Relaxed structures from a DFT study of interstitial Cu in HfZrO4 (P21)

They can include metastable forms and reference structures, such as a clean host or a free molecule. Learned potentials proposed many of the starting structures, and made any amorphous part.

A periodic cell (CuHf32O128Zr32, charge +2, atomic moments summing to 0.9 μB), relaxed in r2SCAN:
193
Lattice="10.1016 -10.1551 -0.0009 -10.1016 -10.1551 0.0009 -10.097 0 -10.5312" pbc="T T T"
Hf -13.991 -15.231 -10.354
Hf -9.146 -15.186 -10.374
Hf -19.058 -10.16 -10.356
Hf -13.965 -10.182 -10.364
Hf -8.933 -10.153 -10.357
Hf -3.875 -10.145 -10.357
Hf -13.879 -5.111 -10.383
Hf -8.94 -5.075 -10.356
Cu -6.521 -15.451 -9.968
O -7.82 -16.926 -9.908
O -12.963 -11.951 -9.819
O -7.903 -11.955 -9.819
O -2.857 -11.962 -9.829
O -12.953 -6.878 -9.821
O -7.914 -6.876 -9.829
O -2.855 -6.88 -9.829
O -7.907 -1.78 -9.822
O -5.324 -14.01 -9.389
O -15.324 -8.897 -9.354
O -10.363 -13.933 -9.299
O -10.301 -8.881 -9.332
O -5.25 -8.893 -9.328
O -0.19 -8.864 -9.327
O -10.318 -3.795 -9.325
O -5.26 -3.805 -9.324
O -10.277 -16.492 -9.133
O -5.245 -16.489 -9.056
O -15.341 -11.426 -9.121
O -10.284 -11.417 -9.129
O -5.235 -11.447 -9.141
O -0.187 -11.408 -9.133
O -10.3 -6.341 -9.126
O -5.245 -6.348 -9.124
O -7.911 -19.521 -8.653
O -7.966 -14.571 -8.585
O -13.019 -14.537 -8.591
O -2.924 -14.521 -8.612
O -12.994 -9.442 -8.606
O -7.951 -9.45 -8.607
O -2.891 -9.447 -8.615
O -7.96 -4.366 -8.604
Zr -8.916 -12.679 -8.05
Zr -3.842 -12.676 -8.055
Zr -8.928 -7.606 -8.065
Zr -3.881 -7.603 -8.063
Zr -8.926 -2.534 -8.059
Zr -8.929 -17.752 -8.041
Zr -13.984 -12.691 -8.049
Zr -13.962 -7.636 -8.04
Zr -11.32 -15.217 -7.7
Zr -16.343 -10.153 -7.736
Zr -6.243 -10.15 -7.737
Zr -11.283 -10.147 -7.732
Zr -1.184 -10.133 -7.735
Zr -11.287 -5.065 -7.723
Zr -6.247 -5.071 -7.732
Zr -6.264 -15.212 -7.459
O -12.266 -11.985 -7.183
O -7.2 -12.01 -7.177
O -2.171 -11.98 -7.19
O -12.286 -6.899 -7.179
O -7.219 -6.911 -7.19
O -2.163 -6.909 -7.186
O -7.225 -1.816 -7.183
O -7.237 -17.048 -7.137
O -9.922 -13.961 -6.652
O -14.991 -8.883 -6.672
O -9.93 -8.879 -6.667
O -4.875 -8.884 -6.68
O 0.192 -8.869 -6.684
O -9.933 -3.8 -6.664
O -4.883 -3.805 -6.664
O -4.854 -13.941 -6.618
O -9.92 -16.499 -6.458
O -14.967 -11.421 -6.463
O -9.902 -11.421 -6.472
O -4.851 -11.409 -6.473
O 0.178 -11.413 -6.467
O -9.924 -6.335 -6.467
O -4.864 -6.345 -6.464
O -4.885 -16.501 -6.398
O -2.208 -14.488 -5.963
O -12.318 -9.408 -5.968
O -7.256 -9.423 -5.976
O -2.194 -9.411 -5.976
O 2.837 -9.423 -5.972
O -7.269 -4.328 -5.966
O -2.21 -4.332 -5.957
O -7.281 -14.452 -5.883
Hf -6.245 -17.806 -5.387
Hf -11.279 -12.68 -5.437
Hf -1.181 -12.689 -5.425
Hf -6.208 -12.641 -5.395
Hf -11.286 -7.614 -5.433
Hf -6.234 -7.624 -5.446
Hf -1.181 -7.62 -5.433
Hf -6.238 -2.535 -5.434
Hf -8.982 -15.237 -5.059
Hf -3.865 -15.229 -5.054
Hf -13.977 -10.168 -5.09
Hf 1.164 -10.157 -5.094
Hf -8.94 -10.149 -5.101
Hf -3.867 -10.146 -5.109
Hf -8.94 -5.074 -5.1
Hf -3.888 -5.079 -5.102
O -2.856 -11.954 -4.561
O 2.186 -11.953 -4.558
O -7.905 -6.866 -4.574
O -2.852 -6.877 -4.567
O 2.189 -6.868 -4.551
O -2.86 -1.806 -4.562
O -2.848 -17.019 -4.547
O -7.893 -11.928 -4.546
O -0.206 -13.956 -4.059
O -10.307 -8.878 -4.07
O -5.247 -8.891 -4.086
O -0.198 -8.881 -4.069
O 4.855 -8.896 -4.06
O -5.26 -3.816 -4.077
O -0.224 -3.801 -4.054
O -5.264 -13.956 -4.044
O -0.189 -16.497 -3.863
O -10.29 -11.421 -3.872
O -5.225 -11.424 -3.875
O -0.191 -11.421 -3.859
O 4.857 -11.433 -3.86
O -5.23 -6.352 -3.868
O -0.198 -6.343 -3.858
O -5.241 -16.507 -3.832
O -7.955 -9.439 -3.359
O -2.888 -9.438 -3.357
O 2.158 -9.438 -3.351
O -2.9 -19.606 -3.342
O -7.982 -14.539 -3.319
O -2.907 -14.517 -3.327
O 2.148 -14.522 -3.334
O -2.917 -4.385 -3.332
Zr -3.881 -17.767 -2.784
Zr -8.93 -12.688 -2.792
Zr -3.881 -12.687 -2.781
Zr 1.17 -12.678 -2.805
Zr -8.93 -7.612 -2.813
Zr -3.854 -7.617 -2.817
Zr 1.18 -7.607 -2.791
Zr -3.874 -2.542 -2.8
Zr -6.252 -15.225 -2.453
Zr -1.212 -15.233 -2.48
Zr -11.293 -10.151 -2.481
Zr -6.259 -10.188 -2.52
Zr -1.185 -10.139 -2.471
Zr 3.865 -10.132 -2.477
Zr -6.238 -5.095 -2.536
Zr -1.186 -5.063 -2.472
O -7.201 -6.939 -1.963
O -2.174 -17.066 -1.921
O -7.21 -12.012 -1.932
O -2.177 -11.969 -1.914
O 2.881 -11.97 -1.922
O -2.178 -6.892 -1.906
O 2.885 -6.919 -1.912
O -2.165 -1.836 -1.924
O -4.879 -13.966 -1.39
O 0.137 -13.952 -1.395
O -9.927 -8.883 -1.405
O -4.883 -8.926 -1.45
O 0.174 -8.88 -1.4
O 5.226 -8.881 -1.396
O -4.935 -3.815 -1.415
O 0.17 -3.799 -1.394
O -4.87 -16.499 -1.184
O 0.16 -16.499 -1.198
O -9.91 -11.416 -1.204
O -4.869 -11.433 -1.202
O 0.188 -11.418 -1.204
O 5.255 -11.406 -1.213
O -4.869 -6.377 -1.178
O 0.184 -6.339 -1.202
O -2.209 -14.492 -0.689
O 2.717 -14.438 -0.733
O -7.276 -9.462 -0.742
O -2.214 -9.408 -0.705
O 2.848 -9.432 -0.697
O 7.897 -9.424 -0.701
O -2.199 -4.317 -0.709
O 2.837 -4.338 -0.687
Hf -6.215 -7.787 -0.261
Hf -1.212 -17.794 -0.179
Hf -6.237 -12.696 -0.161
Hf -1.208 -12.66 -0.175
Hf 3.878 -12.595 -0.203
Hf -1.164 -7.619 -0.171
Hf 3.865 -7.619 -0.161
Hf -1.169 -2.519 -0.175

A periodic cell (CuHf16O64Zr16, charge +3), relaxed in r2SCAN:
97
Lattice="-0.0046 0 10.5321 10.0993 0 5.2652 -0.0023 10.1551 5.266" pbc="T T T"
O 2.306 0.934 2.023
Zr 0.915 2.602 2.479
O 2.761 3.273 3.354
O 5.213 1.233 3.836
O 0.136 1.276 3.858
O 0.182 6.368 3.884
O 0.152 3.84 4.042
O 7.883 0.759 4.528
O 2.866 0.693 4.59
O 2.835 5.848 4.576
Hf 3.882 2.493 5.171
Hf 1.153 5.094 5.437
O 7.226 3.247 5.93
O 2.172 3.286 5.896
O 2.274 8.512 6.053
O 4.867 1.226 6.447
O 9.934 1.273 6.465
O 4.857 6.346 6.465
O 4.861 3.789 6.676
O 2.149 0.726 7.173
O 7.226 0.705 7.17
O 2.155 5.826 7.157
O 7.199 5.778 7.172
Zr 1.108 2.54 7.676
Zr 6.261 2.537 7.708
Zr 1.16 7.62 7.736
Zr 6.277 7.595 7.738
Zr 3.882 5.136 8.017
Zr 8.905 5.139 8.057
Zr 3.897 9.952 8.173
O 2.849 3.284 8.477
O 7.936 3.272 8.607
O 7.968 8.321 8.612
O 2.893 8.241 8.666
O 0.155 1.277 9.107
O 5.191 1.257 9.059
O 5.25 6.341 9.134
O 0.204 6.354 9.149
O 0.2 3.814 9.296
O 5.238 3.821 9.31
O 0.206 8.89 9.328
O 5.256 8.836 9.376
O 2.813 0.739 9.756
O 7.859 0.754 9.812
O 2.871 5.758 9.829
O 7.892 5.846 9.825
Hf 3.803 2.536 10.041
Hf 8.875 2.544 10.361
Hf 3.881 7.54 10.416
Hf 8.95 7.645 10.37
Hf 1.161 0.016 10.653
Hf 1.179 5.074 10.679
Hf 6.274 5.079 10.659
Hf 1.176 10.143 10.711
Hf 6.253 10.13 10.707
O 2.153 3.213 11.175
O 7.166 3.259 11.235
O 2.228 8.358 11.263
O 7.281 8.357 11.25
O 4.765 1.274 11.681
O 9.871 1.27 11.714
O 4.862 6.251 11.754
O 9.897 6.374 11.75
O 9.869 3.821 11.894
O 4.892 8.815 11.949
O 9.945 8.911 11.922
O 4.707 3.685 12.069
O 7.174 0.706 12.441
O 2.155 5.768 12.443
O 7.203 5.754 12.442
Cu 3.57 2.321 12.57
Zr 1.185 7.613 12.995
Zr 6.272 7.595 13.011
Zr 6.34 2.505 13.066
Zr 8.933 5.12 13.341
Zr 3.849 10.092 13.269
Zr 8.891 10.126 13.333
Zr 3.861 5.202 13.401
O 7.963 3.273 13.875
O 2.897 8.28 13.899
O 7.961 8.308 13.879
O 5.251 6.366 14.429
O 5.171 3.795 14.614
O 0.216 8.916 14.601
O 5.239 8.887 14.611
O 7.9 5.815 15.093
Hf 8.921 2.543 15.603
Hf 8.943 7.611 15.642
Hf 3.885 7.648 15.661
Hf 6.23 10.126 15.942
Hf 6.218 5.057 15.955
O 7.274 8.38 16.495
O 9.91 6.353 17.01
O 9.826 3.841 17.145
O 4.917 8.872 17.226
O 9.932 8.883 17.202
Zr 8.91 10.147 18.573

A periodic cell (CuHf32O128Zr32, charge -3), relaxed in r2SCAN:
193
Lattice="10.1016 -10.1551 -0.0009 -10.1016 -10.1551 0.0009 -10.097 0 -10.5312" pbc="T T T"
Hf -3.724 -10.276 -10.46
Hf -14 -15.229 -10.374
Hf -8.905 -15.198 -10.356
Hf -8.927 -10.094 -10.359
Hf -19.025 -10.109 -10.322
Hf -13.968 -10.136 -10.332
Hf -13.992 -5.066 -10.325
Hf -8.905 -5.047 -10.345
O -7.881 -17.004 -9.828
O -12.908 -11.939 -9.775
O -7.92 -11.895 -9.813
O -7.883 -6.886 -9.846
O -12.945 -6.841 -9.832
O -2.838 -6.83 -9.838
O -7.869 -1.756 -9.817
O -2.803 -12.025 -9.727
O -10.237 -13.909 -9.376
O -5.205 -8.909 -9.391
O -5.254 -13.953 -9.293
O -15.324 -8.865 -9.343
O -10.274 -8.813 -9.332
O -0.177 -8.805 -9.316
O -5.253 -3.787 -9.307
O -10.313 -3.741 -9.325
O -5.225 -16.487 -9.111
O -10.247 -16.426 -9.144
O -15.283 -11.404 -9.107
O -5.198 -11.435 -9.087
O -10.318 -11.345 -9.117
O -0.136 -11.341 -9.085
O -5.248 -6.35 -9.145
O -10.267 -6.29 -9.135
O -7.92 -19.56 -8.595
O -13.098 -14.646 -8.608
O -7.904 -14.481 -8.62
O -2.918 -14.54 -8.571
O -2.876 -9.477 -8.632
O -7.927 -9.412 -8.61
O -12.946 -9.344 -8.646
O -7.941 -4.356 -8.592
Zr -8.959 -12.649 -8.071
Zr -8.893 -7.557 -8.079
Zr -3.852 -7.625 -8.113
Zr -8.932 -2.49 -8.068
Zr -8.918 -17.717 -8.049
Zr -13.817 -12.766 -8.04
Zr -3.851 -12.674 -8.024
Zr -13.943 -7.575 -8.049
Zr -6.214 -10.145 -7.762
Zr -6.229 -15.2 -7.711
Zr -11.308 -15.137 -7.737
Zr -16.314 -10.171 -7.731
Zr -1.171 -10.111 -7.726
Zr -11.276 -10.016 -7.704
Zr -11.268 -5.005 -7.747
Zr -6.199 -5.04 -7.732
O -7.195 -17.035 -7.181
O -7.218 -11.973 -7.183
O -2.148 -11.948 -7.151
O -2.161 -6.955 -7.211
O -7.198 -6.883 -7.197
O -12.23 -6.835 -7.201
O -7.229 -1.829 -7.177
O -12.584 -11.485 -6.916
O -9.777 -14.003 -6.655
O -14.948 -8.892 -6.719
O -4.867 -8.882 -6.696
O 0.193 -8.853 -6.657
O -9.884 -8.827 -6.654
O -9.909 -3.754 -6.655
O -4.854 -13.949 -6.639
O -4.828 -3.795 -6.614
O -9.9 -16.486 -6.483
O -4.83 -16.492 -6.45
O -9.953 -11.399 -6.502
O -4.866 -6.351 -6.477
O -9.876 -6.277 -6.484
O -4.858 -11.408 -6.434
O 0.205 -11.384 -6.439
O -4.96 -1.248 -6.388
O -2.193 -14.441 -5.958
O -7.25 -9.407 -5.971
O 2.853 -9.39 -5.969
O -12.287 -9.2 -5.954
O -7.23 -4.32 -5.967
O -7.2 -14.485 -5.941
O -2.188 -9.409 -5.947
O -2.181 -4.517 -5.866
Hf -11.365 -12.814 -5.836
Hf -1.184 -7.569 -5.455
Hf -6.194 -17.787 -5.434
Hf -6.235 -12.668 -5.423
Hf -1.167 -12.641 -5.423
Hf -6.23 -7.62 -5.449
Hf -11.249 -7.505 -5.423
Hf -6.224 -2.518 -5.403
Hf -13.855 -10.227 -5.17
Hf -8.905 -15.223 -5.11
Hf -3.872 -15.192 -5.087
Hf -8.933 -10.125 -5.07
Hf -3.87 -10.127 -5.09
Hf 1.18 -10.102 -5.09
Hf -3.931 -5.115 -5.056
Hf -8.914 -5.021 -5.102
O -2.812 -16.929 -4.551
O -7.888 -11.906 -4.552
O -2.902 -6.954 -4.587
O 2.222 -6.887 -4.567
O -7.895 -6.833 -4.586
O -2.847 -11.921 -4.544
O 2.217 -11.904 -4.545
O -2.789 -1.908 -4.504
O -10.208 -13.903 -4.164
O -5.178 -19.055 -4.135
O -0.188 -13.906 -4.07
O -5.241 -8.875 -4.079
O -10.26 -8.77 -4.061
O -0.199 -8.837 -4.063
O -5.24 -13.932 -4.047
O -5.305 -3.795 -4.01
O -5.216 -16.493 -3.857
O -0.157 -16.413 -3.869
O -0.18 -11.376 -3.851
O -5.279 -6.357 -3.867
O -0.186 -6.292 -3.885
O -5.23 -11.401 -3.839
O 4.952 -11.426 -3.808
O -10.18 -11.239 -3.727
O -2.815 -19.533 -3.412
O -7.91 -9.374 -3.356
O -7.913 -14.519 -3.335
O -2.886 -14.462 -3.339
O 2.148 -14.51 -3.334
O -2.902 -9.446 -3.321
O 2.166 -9.418 -3.339
O -3.07 -4.586 -3.262
Cu -1.432 -2.415 -3.137
Zr -3.842 -17.77 -2.825
Zr -8.912 -12.679 -2.767
Zr -3.867 -12.649 -2.784
Zr 1.175 -12.648 -2.792
Zr -3.857 -7.578 -2.792
Zr 1.177 -7.558 -2.804
Zr -8.897 -7.535 -2.819
Zr -3.872 -2.598 -2.696
Zr -6.226 -15.217 -2.451
Zr -1.185 -15.164 -2.471
Zr 3.885 -10.169 -2.493
Zr -6.237 -10.122 -2.459
Zr -1.183 -10.103 -2.461
Zr -6.232 -5.05 -2.456
Zr -1.18 -4.969 -2.473
Zr -11.272 -9.962 -2.367
O -2.13 -16.992 -1.944
O -7.202 -11.95 -1.892
O -2.152 -11.954 -1.903
O 2.86 -11.995 -1.913
O -7.193 -6.891 -1.916
O -2.16 -6.909 -1.919
O 2.895 -6.891 -1.925
O 5.241 -8.908 -1.482
O -2.588 -1.226 -1.517
O -4.849 -13.941 -1.395
O 0.175 -13.904 -1.412
O -4.863 -8.871 -1.407
O -9.858 -8.784 -1.362
O 0.182 -8.845 -1.404
O -4.885 -3.811 -1.325
O 0.351 -3.829 -1.296
O -4.84 -16.516 -1.211
O 0.228 -16.416 -1.229
O -4.836 -11.405 -1.176
O 0.2 -11.373 -1.189
O -9.942 -11.346 -1.152
O -4.859 -6.332 -1.183
O 0.188 -6.312 -1.208
O 5.087 -11.428 -1.118
O -2.195 -14.459 -0.673
O 2.845 -14.473 -0.708
O -7.238 -9.399 -0.688
O -2.191 -9.399 -0.691
O 2.839 -9.4 -0.716
O 7.919 -9.156 -0.656
O -2.209 -4.342 -0.663
O 2.915 -4.339 -0.667
Hf -1.205 -2.554 -0.324
Hf -1.151 -12.648 -0.162
Hf -6.216 -7.608 -0.157
Hf -1.179 -7.567 -0.186
Hf 3.901 -7.647 -0.182
Hf -1.136 -17.638 -0.141
Hf -6.204 -12.669 -0.138
Hf 3.834 -12.685 -0.11

A periodic cell (CuHf16O64Zr16, charge -3), relaxed in r2SCAN:
97
Lattice="-0.0046 0 10.5321 10.0993 0 5.2652 -0.0023 10.1551 5.266" pbc="T T T"
O 2.086 0.599 2.002
Zr 1.148 2.502 2.365
Zr 3.854 0.025 2.819
O 2.897 3.152 3.348
O 0.179 1.301 3.893
O 5.224 1.276 3.896
O 0.181 6.403 3.876
O 0.178 3.863 4.058
O 2.838 5.775 4.527
O 2.861 0.728 4.611
O 7.808 0.742 4.565
Hf 3.876 2.56 5.105
Hf 1.145 0.046 5.427
Hf 1.159 5.095 5.431
Hf 6.19 0.004 5.47
O 2.183 8.302 5.947
O 2.206 3.306 5.951
O 7.242 3.299 5.978
O 4.856 6.377 6.429
O 4.811 1.29 6.495
O 9.633 1.2 6.587
O 4.877 3.849 6.624
O 2.124 0.678 7.235
O 7.102 0.677 7.238
O 2.143 5.794 7.172
O 7.18 5.793 7.196
Zr 1.203 2.531 7.724
Zr 6.226 2.581 7.724
Zr 6.199 7.622 7.728
Zr 1.186 7.654 7.707
Zr 3.883 0 8.085
Zr 8.876 0.023 8.1
Zr 3.855 5.087 8.066
Zr 8.914 5.125 8.083
O 3.052 3.261 8.519
O 7.952 3.25 8.603
O 2.892 8.35 8.596
O 7.926 8.3 8.609
O 0.003 1.248 9.065
O 0.15 6.404 9.14
O 5.235 6.356 9.132
O 5.275 1.286 9.167
O 5.307 3.828 9.314
O 0.283 3.866 9.338
O 0.175 8.922 9.325
O 5.227 8.898 9.331
O 2.776 5.949 9.771
O 3.044 0.467 9.886
O 7.885 0.739 9.868
O 7.905 5.833 9.856
Cu 1.451 2.579 10.34
Hf 3.898 2.514 10.352
Hf 8.952 2.571 10.36
Hf 3.845 7.636 10.36
Hf 8.931 7.652 10.385
Hf 6.168 0.023 10.706
Hf 1.17 0.098 10.714
Hf 6.235 5.069 10.705
Hf 1.149 5.272 10.761
O 7.289 3.272 11.249
O 2.162 8.412 11.207
O 7.229 8.355 11.228
O 2.565 3.863 11.469
O 9.875 1.3 11.728
O 4.833 6.325 11.681
O 9.899 6.374 11.739
O 4.812 1.287 11.787
O 9.91 3.841 11.919
O 4.841 8.861 11.935
O 9.91 8.89 11.931
O 5.007 3.807 11.966
O 7.151 0.715 12.457
O 7.224 5.785 12.459
O 2.122 6.036 12.469
Zr 6.251 2.559 13.044
Zr 6.198 7.577 13.001
Zr 1.135 7.749 13.023
Zr 3.715 4.968 13.2
Zr 8.839 0.004 13.31
Zr 8.934 5.08 13.347
O 2.897 8.315 13.848
O 7.964 3.28 13.904
O 7.914 8.312 13.862
O 5.179 6.312 14.338
O 5.237 3.802 14.59
O 0.166 8.936 14.604
O 5.279 8.856 14.581
O 7.861 5.874 15.103
Hf 3.843 7.605 15.577
Hf 8.881 7.664 15.608
Hf 8.929 2.516 15.664
Hf 6.189 5.089 15.938
O 7.23 8.393 16.512
O 9.838 6.452 17.035
O 9.876 3.924 17.196
O 4.845 8.899 17.195
O 9.873 8.952 17.171

A periodic cell (CuHf16O64Zr16, charge -3), relaxed in r2SCAN:
97
Lattice="-0.0046 0 10.5321 10.0993 0 5.2652 -0.0023 10.1551 5.266" pbc="T T T"
O 2.191 0.681 1.882
Zr 1.183 2.513 2.469
Zr 3.87 0.049 2.817
O 2.894 3.243 3.338
O 0.129 1.288 3.842
O 5.207 1.312 3.868
O 0.167 6.35 3.909
O 0.173 3.822 4.1
O 2.804 0.785 4.52
O 2.895 5.687 4.674
Hf 3.829 2.563 5.132
Hf 1.098 0.071 5.426
Hf 6.258 0.004 5.49
Hf 1.136 5.108 5.458
O 2.16 8.351 5.947
O 2.156 3.37 5.963
O 7.245 3.537 5.959
O 10.071 1.306 6.379
O 5.01 1.386 6.431
O 4.827 6.397 6.544
O 4.795 3.9 6.674
O 7.663 1.325 6.799
O 2.208 1.038 6.979
O 2.114 5.839 7.222
O 7.176 5.839 7.23
Zr 1.144 2.628 7.745
Zr 6.213 2.715 7.67
Zr 1.12 7.682 7.745
Zr 6.232 7.674 7.758
Cu 6.075 0.072 8.087
Zr 8.902 5.108 8.08
Zr 3.819 5.161 8.111
O 2.843 3.34 8.643
O 2.882 8.336 8.609
O 7.966 8.302 8.564
O 7.891 3.343 8.667
O 0.189 1.273 9.083
O 0.191 6.348 9.161
O 5.213 6.415 9.164
O 5.446 1.464 9.278
O 5.179 3.921 9.34
O 0.219 8.903 9.303
O 5.265 8.942 9.318
O 0.118 3.808 9.402
O 2.855 0.715 9.709
O 7.948 0.704 9.889
O 7.875 5.832 9.855
O 2.808 5.866 9.874
Hf 3.884 2.538 10.313
Hf 8.885 2.558 10.349
Hf 3.873 7.663 10.342
Hf 8.913 7.614 10.377
Hf 1.181 0.02 10.645
Hf 1.146 5.045 10.73
Hf 6.201 5.108 10.748
Hf 6.177 0.026 10.751
O 2.206 3.257 11.226
O 7.231 8.346 11.182
O 7.217 3.292 11.251
O 2.254 8.529 11.293
O 9.862 1.322 11.748
O 4.79 1.295 11.763
O 4.831 6.374 11.76
O 9.869 6.387 11.778
O 4.741 8.858 11.811
O 9.882 8.926 11.905
O 4.843 3.838 11.952
O 9.869 3.857 11.958
O 7.172 0.72 12.446
O 2.107 5.737 12.463
O 7.192 5.785 12.468
Zr 6.189 2.575 13.028
Zr 1.098 7.682 13.005
Zr 6.194 7.708 13.006
Zr 3.279 9.74 13.17
Zr 8.943 0.029 13.3
Zr 8.732 10.107 13.294
Zr 3.819 5.139 13.363
Zr 8.872 5.098 13.396
O 8.068 8.137 13.822
O 7.897 3.229 13.907
O 2.929 7.847 13.883
O 5.247 6.381 14.444
O 5.214 3.841 14.631
O 0.116 8.879 14.624
O 5.037 8.914 14.672
O 7.882 0.691 14.994
O 7.886 5.83 15.124
Hf 8.921 7.623 15.618
Hf 8.784 2.446 15.746
Hf 3.844 7.577 15.7
Hf 6.172 5.18 15.966
O 7.174 8.334 16.44
O 9.871 6.353 17.006
O 9.796 8.916 17.088
O 4.847 8.918 17.24
O 9.904 3.799 17.277

A periodic cell (CuHf16O64Zr16, charge -2, atomic moments summing to 0.8 μB), relaxed in r2SCAN:
97
Lattice="-0.0046 0 10.5321 10.0993 0 5.2652 -0.0023 10.1551 5.266" pbc="T T T"
O 2.143 0.691 1.909
Zr 1.216 2.539 2.475
O 2.902 3.251 3.331
O 0.19 1.33 3.877
O 5.215 1.273 3.853
O 0.172 6.381 3.876
O 0.186 3.836 4.079
O 2.835 0.763 4.541
O 2.778 5.809 4.546
O 7.88 0.701 4.566
Hf 3.88 2.548 5.081
Hf 1.179 0.044 5.441
Hf 1.118 5.11 5.443
O 7.059 3.077 5.911
O 2.176 3.275 5.929
O 2.16 8.367 5.943
O 9.901 1.326 6.44
O 4.8 1.252 6.466
O 4.792 6.366 6.451
O 4.79 3.829 6.609
O 2.154 0.695 7.186
O 7.175 0.718 7.19
O 2.119 5.796 7.19
O 7.106 5.785 7.174
Zr 1.185 2.557 7.695
Zr 6.197 2.554 7.696
Zr 6.227 7.62 7.71
Zr 1.146 7.66 7.713
Zr 8.924 0.134 8.022
Zr 3.838 5.11 8.055
Zr 8.903 5.075 8.114
Zr 3.861 10.152 8.055
O 2.949 3.221 8.553
O 7.943 3.229 8.566
O 2.884 8.321 8.592
O 7.926 8.331 8.61
O 0.152 1.271 9.115
O 5.228 1.25 9.115
O 0.144 6.431 9.136
O 5.202 6.37 9.127
O 0.4 3.74 9.219
O 5.247 3.826 9.284
O 5.221 8.902 9.346
O 0.222 8.979 9.285
O 2.835 0.743 9.821
O 7.902 0.785 9.838
O 2.824 5.83 9.811
O 7.86 5.849 9.824
Hf 3.874 2.544 10.318
Hf 8.914 2.576 10.369
Hf 3.874 7.626 10.373
Hf 8.91 7.641 10.364
Hf 1.136 0.034 10.669
Hf 6.212 0.023 10.687
Hf 1.141 5.058 10.663
Hf 6.19 5.093 10.677
Hf 6.214 10.14 10.732
O 2.248 3.294 11.222
O 7.201 3.267 11.175
O 2.196 8.395 11.217
O 7.23 8.319 11.257
O 4.827 1.278 11.719
O 9.891 1.302 11.726
O 4.831 6.343 11.712
O 9.884 6.403 11.735
O 4.839 3.816 11.886
O 9.883 3.84 11.915
O 9.892 8.946 11.911
O 4.879 8.859 11.975
O 7.171 0.733 12.446
O 7.172 5.697 12.427
O 2.099 5.827 12.415
Zr 6.199 2.552 12.961
Zr 1.134 7.642 12.977
Zr 6.334 7.516 13.109
Zr 8.871 0.038 13.337
Zr 3.795 5.09 13.264
Zr 3.869 10.129 13.316
Zr 8.884 5.03 13.425
O 7.966 3.137 13.777
O 7.95 8.56 13.835
O 2.839 8.336 13.865
O 5.042 6.337 14.337
O 5.234 3.812 14.525
O 0.166 8.91 14.579
O 5.231 8.859 14.633
O 7.461 6.409 14.836
Hf 8.896 2.624 15.584
Hf 3.819 7.612 15.607
Hf 8.903 7.815 15.553
Hf 6.119 5.062 15.916
Cu 8.581 5.136 16.022
O 7.283 8.486 16.544
O 9.802 6.407 16.984
O 4.841 8.891 17.194
O 9.912 8.943 17.177
O 10.04 3.801 17.264

A periodic cell (CuHf16O64Zr16, charge +2, atomic moments summing to 1 μB), relaxed in r2SCAN:
97
Lattice="-0.0046 0 10.5321 10.0993 0 5.2652 -0.0023 10.1551 5.266" pbc="T T T"
O 2.148 0.741 1.921
Zr 1.128 2.564 2.44
O 2.863 3.302 3.257
O 5.203 1.279 3.792
O 0.165 1.294 3.866
O 0.199 6.37 3.891
O 0.201 3.832 4.056
O 2.825 0.765 4.513
O 7.867 0.767 4.561
O 2.868 5.789 4.578
Hf 3.848 2.552 4.828
Hf 1.177 0.042 5.429
Hf 1.18 5.092 5.436
O 2.177 3.244 5.942
O 7.204 3.291 5.973
O 2.219 8.381 6.004
O 4.83 1.298 6.398
O 9.884 1.291 6.465
O 4.859 6.323 6.502
O 4.787 3.77 6.751
O 7.203 0.727 7.187
O 2.159 5.799 7.19
O 7.203 5.789 7.196
O 2.244 0.862 7.258
Cu 3.567 2.343 7.33
Zr 1.18 7.636 7.75
Zr 6.323 2.533 7.776
Zr 0.948 2.607 7.764
Zr 6.26 7.631 7.752
Zr 3.849 10.129 8.02
Zr 8.921 0.014 8.065
Zr 8.928 5.133 8.083
Zr 3.871 5.203 8.125
O 7.959 3.289 8.617
O 2.897 8.311 8.634
O 7.955 8.333 8.629
O 2.751 3.328 8.671
O 0.137 1.29 9.138
O 5.208 1.252 9.099
O 0.174 6.377 9.157
O 5.247 6.383 9.166
O 0.145 3.85 9.335
O 5.185 3.815 9.345
O 0.215 8.927 9.355
O 5.239 8.91 9.354
O 7.881 0.779 9.812
O 7.898 5.835 9.842
O 2.848 0.728 9.855
O 2.836 5.869 9.852
Hf 3.859 2.534 10.424
Hf 8.921 2.563 10.351
Hf 8.938 7.63 10.39
Hf 3.879 7.661 10.397
Hf 1.17 0.009 10.721
Hf 6.237 0.004 10.707
Hf 1.158 5.104 10.714
Hf 6.214 5.084 10.697
Hf 6.226 10.151 10.699
O 2.168 3.303 11.216
O 7.226 3.279 11.206
O 7.267 8.385 11.247
O 2.25 8.483 11.306
O 4.857 1.262 11.711
O 9.91 1.298 11.746
O 4.851 6.367 11.741
O 9.907 6.369 11.756
O 4.85 3.816 11.937
O 9.848 3.855 11.908
O 4.905 8.888 11.97
O 9.927 8.902 11.951
O 7.213 0.724 12.443
O 2.149 5.836 12.443
O 7.188 5.791 12.455
Zr 6.251 2.563 12.973
Zr 1.152 7.64 13.01
Zr 6.262 7.617 13.018
Zr 3.873 5.147 13.299
Zr 8.891 5.143 13.347
Zr 3.871 9.994 13.423
O 7.941 3.268 13.871
O 2.879 8.27 13.934
O 7.956 8.342 13.893
O 5.233 6.359 14.414
O 5.255 3.838 14.567
O 0.197 8.907 14.608
O 5.242 8.862 14.646
O 7.875 5.854 15.108
Hf 8.882 2.559 15.642
Hf 8.937 7.656 15.647
Hf 3.873 7.58 15.682
Hf 6.236 5.092 15.967
O 7.269 8.382 16.525
O 9.895 6.387 17.022
O 9.878 3.84 17.189
O 4.883 8.865 17.221
O 9.931 8.927 17.206
Zr 8.882 10.153 18.61
